Relaxed point defects in MnHf3Fe8 (P3m1)

Each is one defect in a periodic cell, named by the atoms that it adds and removes. Nearby atoms may have rearranged, and its site needn't be the most stable one. Unless it was free, the lattice is the bulk crystal's, which may come from another functional.

One Fe vacancy (Fe31Hf12Mn4, net moment 74.4 μB), relaxed in r2SCAN:
47
Lattice="-4.9207 0 8.026 -4.9207 0 -8.026 4.9207 -8.5229 0" pbc="T T T"
Fe -2.459 -4.261 -7.986
Fe -1.227 -7.817 -6.089
Fe -4.921 -1.414 -6.087
Fe -2.452 -5.696 -5.996
Fe -3.695 -3.537 -5.998
Hf 0 -5.684 -4.611
Hf -2.46 -1.417 -4.607
Fe 0 -8.519 -4.043
Fe -2.457 -4.262 -3.97
Hf -2.462 -7.105 -3.473
Hf -4.921 -2.838 -3.49
Fe 0 -7.088 -1.978
Fe -3.713 -4.986 -1.963
Fe -1.212 -4.984 -1.962
Fe 1.212 -4.984 -1.962
Fe -2.46 -2.811 -1.962
Fe -6.17 -0.718 -1.977
Fe -3.671 -0.718 -1.977
Fe -1.239 -0.712 -1.859
Hf -2.413 -7.077 -0.383
Hf 2.413 -7.077 -0.383
Hf 0 -2.892 -0.382
Hf -4.921 -2.838 -0.396
Fe -2.462 -4.261 0.04
Fe -4.921 -0.002 0.042
Mn 0 -5.685 0.504
Mn -4.921 -5.603 0.488
Mn -7.31 -1.458 0.492
Mn -2.532 -1.458 0.492
Fe -3.694 -7.817 1.937
Fe -1.24 -7.818 2.046
Fe 1.24 -7.818 2.046
Fe -2.469 -5.696 2.03
Fe -6.142 -3.545 2.035
Fe -3.7 -3.545 2.035
Fe -1.226 -3.537 2.028
Fe -4.921 -1.424 2.052
Hf 0 -5.684 3.433
Hf -2.461 -1.417 3.419
Fe -2.464 -4.262 4.056
Fe -4.921 -0.002 4.137
Hf -2.458 -7.105 4.553
Hf -4.921 -2.837 4.56
Fe -1.208 -4.986 6.063
Fe -2.461 -2.811 6.064
Fe 0 -7.094 6.163
Fe -3.682 -0.712 6.167
